Relaxed structures: Im-3m W(110) on Pm-3m ScPd3(110)

6 cells of W(110) on 2 of ScPd3(110), with [1-1-1] along [1-10]; the film is strained by +2.5% and +2.5% in the plane and −1.8% along its normal. The learned potential PET-MAD placed the film on the substrate, for up to three pairs of terminations. DFT then relaxed up to 6 Å on each side of the interface, with the rest of the substrate held and the rest of the film rigid, and the same atoms of each slab alone.

The interface (Pd30Sc10W36), relaxed in r2SCAN+rVV10:
76
Lattice="0 5.6084 0 -7.9315 0 0 0 0 38.4" pbc="T T F"
Pd -7.93 0.001 6.523
Pd -3.965 0.001 6.523
Sc -7.928 2.81 6.604
Sc -3.962 2.81 6.604
Pd -5.947 1.414 7.758
Pd -1.981 1.414 7.758
Pd -5.948 4.198 7.759
Pd -1.983 4.198 7.759
Sc -3.966 0.002 9.232
Sc 0 0.002 9.232
Pd -3.966 2.808 9.217
Pd 0 2.808 9.217
Pd -5.949 1.4 10.615
Pd -1.983 1.4 10.615
Pd -5.949 4.21 10.615
Pd -1.983 4.21 10.615
Pd -3.966 0 12.007
Pd 0 0 12.007
Sc -3.966 2.804 12.007
Sc 0 2.804 12.007
Pd -5.949 1.402 13.409
Pd -1.983 1.402 13.409
Pd -5.949 4.206 13.409
Pd -1.983 4.206 13.409
Sc -3.967 0.007 14.748
Sc -0.003 0.002 14.684
Pd -0.002 2.805 14.73
Pd -3.969 2.812 14.793
Pd -5.747 1.402 16.307
Pd -2.169 1.417 16.279
Pd -5.781 4.214 16.272
Pd -2.204 4.229 16.32
Pd -0.014 0.016 17.205
Sc -0.009 2.824 17.209
Sc -3.977 2.823 17.966
Pd -3.979 0.038 18.626
Pd -6.435 4.09 18.939
Pd -6.463 1.249 18.973
Pd -1.525 1.596 18.953
Pd -1.514 4.433 18.996
W -7.867 2.721 20.931
W -2.637 0.725 21.039
W -5.147 1.836 21.038
W -2.65 3.513 21.042
W -5.146 4.603 21.04
W -7.874 5.522 20.974
W -6.55 0.839 23.141
W -1.248 4.552 23.148
W -1.248 1.753 23.163
W -3.899 2.682 23.216
W -6.552 3.638 23.16
W -3.899 5.489 23.204
W -2.572 0.819 25.373
W -5.232 1.758 25.378
W -7.867 2.694 25.357
W -2.571 3.628 25.379
W -5.231 4.567 25.372
W -7.867 5.499 25.363
W -6.546 0.825 27.558
W -1.258 1.76 27.558
W -3.902 2.694 27.558
W -6.546 3.629 27.558
W -1.258 4.564 27.558
W -3.902 5.499 27.558
W -2.576 0.826 29.752
W -5.22 1.76 29.752
W -7.864 2.695 29.752
W -2.576 3.63 29.752
W -5.22 4.564 29.752
W -7.864 5.499 29.752
W -6.539 0.825 31.853
W -1.251 1.76 31.853
W -3.895 2.694 31.853
W -6.539 3.629 31.853
W -1.251 4.564 31.853
W -3.895 5.498 31.853

The strained slab of Im-3m W(110) alone (W36), relaxed in r2SCAN+rVV10:
36
Lattice="0 5.6084 0 -7.9315 0 0 0 0 24" pbc="T T F"
W -2.598 0.847 6.603
W -5.242 1.782 6.603
W -7.886 2.717 6.603
W -2.598 3.651 6.603
W -5.242 4.586 6.603
W -7.886 5.521 6.603
W -6.564 0.846 8.7
W -1.276 1.781 8.7
W -3.92 2.716 8.7
W -6.564 3.65 8.7
W -1.276 4.585 8.7
W -3.92 5.52 8.7
W -2.599 0.847 10.917
W -5.242 1.781 10.917
W -7.886 2.716 10.917
W -2.599 3.651 10.917
W -5.242 4.585 10.917
W -7.886 5.52 10.917
W -6.565 0.847 13.098
W -1.277 1.781 13.098
W -3.921 2.716 13.098
W -6.565 3.651 13.098
W -1.277 4.586 13.098
W -3.921 5.52 13.098
W -2.596 0.847 15.292
W -5.239 1.782 15.292
W -7.883 2.717 15.292
W -2.596 3.651 15.292
W -5.239 4.586 15.292
W -7.883 5.521 15.292
W -6.558 0.846 17.393
W -1.271 1.781 17.393
W -3.914 2.716 17.393
W -6.558 3.651 17.393
W -1.271 4.585 17.393
W -3.914 5.52 17.393

The interface (Pd30Sc10W36), relaxed in r2SCAN+rVV10:
76
Lattice="0 5.6084 0 -7.9315 0 0 0 0 40.32" pbc="T T F"
Pd -5.947 4.182 7.104
Pd -1.981 4.182 7.104
Sc -7.927 5.601 8.346
Sc -3.961 5.601 8.346
Pd -7.929 2.769 8.407
Pd -3.964 2.769 8.407
Pd -5.948 1.384 9.675
Pd -1.982 1.384 9.675
Pd -5.946 4.202 9.758
Pd -1.981 4.202 9.758
Pd -3.965 0.025 11.114
Pd 0.001 0.025 11.114
Sc -7.929 2.805 11.121
Sc -3.963 2.805 11.121
Pd -5.949 1.402 12.508
Pd -1.983 1.402 12.508
Pd -5.949 4.206 12.508
Pd -1.983 4.206 12.508
Sc -3.966 0 13.911
Sc 0 0 13.911
Pd -3.966 2.804 13.911
Pd 0 2.804 13.911
Pd -5.977 1.418 15.31
Pd -1.963 1.409 15.288
Pd -5.958 4.231 15.307
Pd -1.974 4.216 15.322
Sc -3.995 2.821 16.601
Pd -3.962 0.033 16.706
Sc -7.893 2.849 16.723
Pd -0.016 5.574 16.768
Pd -5.962 1.247 18.041
Pd -1.974 1.521 17.99
Pd -5.848 4.063 18.057
Pd -2.07 4.272 18.075
Sc -0.518 0.123 19.653
Sc -3.801 1.093 19.712
Pd -1.003 2.906 20.191
Pd -6.253 2.393 20.344
Pd -3.574 3.936 20.263
Pd -6.077 5.126 20.404
W -2.208 2.067 22.346
W -2.179 4.962 22.329
W -7.505 1.154 22.381
W -4.829 3.039 22.415
W -7.521 3.982 22.377
W -4.799 0.309 22.457
W -0.878 0.248 24.543
W -6.18 2.124 24.542
W -0.89 3.053 24.519
W -3.504 3.994 24.532
W -6.158 4.924 24.537
W -3.505 1.194 24.565
W -4.843 0.253 26.74
W -7.488 1.188 26.734
W -2.194 2.127 26.743
W -4.84 3.061 26.742
W -7.488 3.991 26.74
W -2.197 4.926 26.74
W -0.876 0.254 28.927
W -3.52 1.189 28.927
W -6.164 2.123 28.927
W -0.876 3.058 28.927
W -3.52 3.993 28.927
W -6.164 4.928 28.927
W -4.838 0.255 31.121
W -7.482 1.189 31.121
W -2.194 2.124 31.121
W -4.838 3.059 31.121
W -7.482 3.994 31.121
W -2.194 4.928 31.121
W -0.869 0.254 33.222
W -3.513 1.189 33.222
W -6.157 2.123 33.222
W -0.869 3.058 33.222
W -3.513 3.993 33.222
W -6.157 4.928 33.222

The interface (Pd30Sc10W36), relaxed in r2SCAN+rVV10:
76
Lattice="0 5.6084 0 -7.9315 0 0 0 0 40.32" pbc="T T F"
Pd -5.947 1.388 7.353
Pd -1.982 1.388 7.353
Pd -5.946 4.224 7.352
Pd -1.98 4.224 7.352
Sc -7.928 0.005 8.628
Sc -3.962 0.005 8.628
Pd -7.928 2.809 8.685
Pd -3.962 2.809 8.685
Pd -5.947 1.402 10.075
Pd -1.981 1.402 10.075
Pd -5.947 4.211 10.075
Pd -1.981 4.211 10.075
Sc -7.928 2.806 11.428
Sc -3.963 2.806 11.428
Pd -7.93 0.003 11.456
Pd -3.965 0.003 11.456
Pd -5.949 1.402 12.83
Pd -1.983 1.402 12.83
Pd -5.949 4.206 12.83
Pd -1.983 4.206 12.83
Sc -3.966 0 14.232
Sc 0 0 14.232
Pd -3.966 2.804 14.232
Pd 0 2.804 14.232
Pd -1.982 1.402 15.589
Pd -1.984 4.207 15.589
Pd -5.941 1.412 15.656
Pd -5.957 4.195 15.656
Pd -7.801 0.022 17.055
Sc -7.77 2.807 17.092
Sc -4.13 2.798 17.093
Pd -4.097 5.584 17.054
Pd -2.009 1.41 18.204
Pd -1.959 4.193 18.203
Sc -3.664 0.125 19.656
Pd -5.977 1.433 19.736
Pd -5.923 4.165 19.739
Sc -0.304 5.477 19.657
Pd -0.588 2.656 20.029
Pd -3.38 2.947 20.028
W -2.001 1.342 22.037
W -1.972 4.265 22.037
W -4.686 2.259 22.093
W -7.22 3.35 22.094
W -7.226 0.507 22.152
W -4.68 5.101 22.152
W -0.675 2.346 24.229
W -3.298 3.262 24.228
W -3.3 0.472 24.25
W -5.968 1.409 24.272
W -5.937 4.2 24.272
W -0.674 5.136 24.251
W -7.278 0.464 26.448
W -1.985 1.402 26.442
W -1.989 4.206 26.442
W -4.628 5.144 26.448
W -4.623 2.34 26.454
W -7.282 3.268 26.454
W -3.309 0.467 28.637
W -5.953 1.402 28.637
W -0.665 2.337 28.637
W -3.309 3.272 28.637
W -5.953 4.206 28.637
W -0.665 5.141 28.637
W -7.271 0.468 30.831
W -1.984 1.403 30.831
W -4.627 2.337 30.831
W -7.271 3.272 30.831
W -1.984 4.207 30.831
W -4.627 5.142 30.831
W -3.302 0.467 32.933
W -5.946 1.402 32.933
W -0.659 2.337 32.933
W -3.302 3.271 32.933
W -5.946 4.206 32.933
W -0.659 5.141 32.933
